Relaxed structures from a DFT study of Si on Ga's site next to a vacancy of O in InGaZnO4 (P2/m)

They can include metastable forms and reference structures, such as a clean host or a free molecule. Learned potentials proposed many of the starting structures, and made any amorphous part.

A periodic cell (Ga23In24O95SiZn24, charge +1), relaxed in r2SCAN:
167
Lattice="-9.5138 3.2959 -8.5977 -2.0024 -9.8877 8.5977 -7.7605 6.5918 8.5977" pbc="T T T"
O -11.443 4.884 -5.429
O -8.655 3.296 -5.31
In -7.633 1.646 -4.308
In -10.487 -0.038 -4.16
In -10.489 3.331 -4.168
O -6.642 -0.003 -3.294
O -12.421 3.298 -3.253
O -9.54 -1.695 -3.143
O -9.547 1.649 -3.143
Zn -12.463 -0.032 -1.26
Zn -6.624 -0.04 -1.306
Zn -12.482 3.306 -1.26
Zn -6.682 3.285 -1.305
Zn -12.478 6.604 -1.308
Ga -9.555 -1.674 -1.193
Ga -9.54 1.632 -1.19
Ga -3.785 1.593 -1.213
Ga -9.56 4.963 -1.204
Ga -15.38 8.241 -1.218
O -10.472 -0.019 -1.058
O -10.494 -3.313 -1.003
O -4.623 -0.108 -0.975
O -10.472 3.297 -1.038
O -7.701 -1.652 -0.909
O -13.493 1.632 -0.938
O -7.677 1.614 -0.92
O -13.531 4.965 -0.919
O -9.57 -4.976 0.934
O -9.548 -1.656 0.925
O -9.536 1.626 0.9
O -3.804 1.632 0.936
O -9.55 4.948 0.918
O -15.365 4.978 0.925
O -15.32 8.237 0.943
O -12.567 -3.354 1.042
O -6.758 -3.293 1.034
O -12.553 -0.019 1.01
O -6.741 -0.019 1.036
O -12.574 3.296 0.999
O -6.78 3.293 1.013
O -12.568 6.598 1.017
O -3.5 -1.645 1.119
O -1.18 -0.27 1.098
Ga -7.704 -4.94 1.215
Ga -13.467 -1.68 1.23
Ga -7.691 -1.65 1.228
Ga -13.473 1.635 1.227
Ga -7.674 1.633 1.213
Ga -13.5 4.955 1.2
Zn -10.599 -6.619 1.304
Zn -10.58 -3.308 1.303
Zn -4.776 -3.25 1.295
Zn -10.575 -0.011 1.32
Zn -4.768 -0.043 1.303
Zn -10.578 3.285 1.256
Zn -16.369 6.626 1.313
Si -1.949 -1.646 1.61
O -13.493 4.94 3.14
O -7.686 4.948 3.135
O -7.705 -4.945 3.162
O -13.466 -1.651 3.171
O -7.715 -1.64 3.173
O -13.469 1.633 3.168
O -7.705 1.647 3.157
O -10.623 3.268 3.228
O -10.619 6.626 3.233
O -13.469 8.255 3.167
O -10.615 -3.289 3.284
O -4.84 -3.261 3.293
O -1.92 -1.646 3.253
O -10.624 0.003 3.294
O -4.843 -0.024 3.302
O -16.372 3.283 3.3
O -4.855 3.29 3.296
O -16.413 6.588 3.298
In -9.638 4.947 4.162
In -12.519 6.596 4.247
In -6.755 -6.593 4.322
In -9.631 -4.938 4.282
In -3.881 -4.938 4.296
In -12.516 -3.289 4.283
In -6.766 -3.295 4.287
In -15.4 -1.652 4.312
In -9.64 -1.639 4.315
In -12.516 0.005 4.323
In -6.773 0.01 4.298
In -15.399 1.64 4.324
In -3.888 1.642 4.304
In -9.641 1.658 4.284
In -12.52 3.29 4.251
In -6.768 3.301 4.292
In -15.386 4.934 4.301
In -3.931 -1.647 4.415
O -8.67 -6.589 5.304
O -2.905 -6.595 5.314
O -14.412 -3.312 5.305
O -8.663 -3.292 5.308
O -2.908 -3.298 5.339
O -14.418 -0.008 5.325
O -8.675 0.029 5.322
O -14.394 3.287 5.321
O -8.689 3.334 5.273
O -11.551 4.944 5.311
O -5.795 -8.268 5.441
O -11.548 -4.907 5.45
O -5.807 -4.936 5.425
O -11.572 -1.643 5.432
O -5.853 -1.64 5.448
O -17.342 1.622 5.448
O -11.554 1.682 5.444
O -5.833 1.665 5.436
Zn -8.863 3.566 7.236
Ga -11.287 4.942 7.215
Zn -8.85 6.334 7.24
Zn -2.952 -6.669 7.302
Zn -8.699 -3.269 7.291
Zn -14.465 0.014 7.309
Zn -8.719 0.084 7.306
Zn -14.406 3.313 7.305
Ga -5.809 -4.961 7.373
Ga -11.568 -1.614 7.374
Ga -5.837 -1.645 7.396
Ga -17.366 1.619 7.388
Ga -11.551 1.709 7.386
Ga -5.882 1.682 7.379
O -6.696 -6.631 7.555
O -12.491 -3.273 7.583
O -6.723 -3.311 7.577
O -18.358 -0.021 7.623
O -6.746 0.01 7.585
O -12.468 0.051 7.563
O -6.857 3.329 7.611
O -12.394 3.406 7.634
O -3.917 -8.382 7.738
O -3.957 -5 7.684
O -9.705 -4.938 7.678
O -15.522 -1.637 7.666
O -9.711 -1.6 7.669
O -15.498 1.67 7.685
O -9.682 1.799 7.743
O -5.803 -4.954 9.523
O -11.553 -1.618 9.507
O -5.81 -1.642 9.524
O -11.565 1.668 9.544
O -8.795 -3.267 9.614
O -14.551 0 9.607
O -8.813 0.061 9.632
O -8.941 3.567 9.702
Ga -3.968 -8.299 9.832
Ga -9.69 -4.934 9.791
Ga -15.471 -1.641 9.816
Ga -9.705 -1.615 9.814
Ga -9.728 1.71 9.834
Zn -6.817 -6.598 9.91
Zn -12.583 -3.274 9.852
Zn -6.821 -3.301 9.911
Zn -12.582 0.014 9.909
Zn -6.831 0.007 9.912
O -9.707 -1.636 11.762
O -9.685 1.701 11.772
O -6.858 -3.3 11.896
O -12.621 0.008 11.892
In -8.767 -3.299 12.89
In -11.64 -1.648 12.884
In -8.761 -0.011 12.899
O -10.688 -3.326 13.875
O -7.834 -4.946 14.037
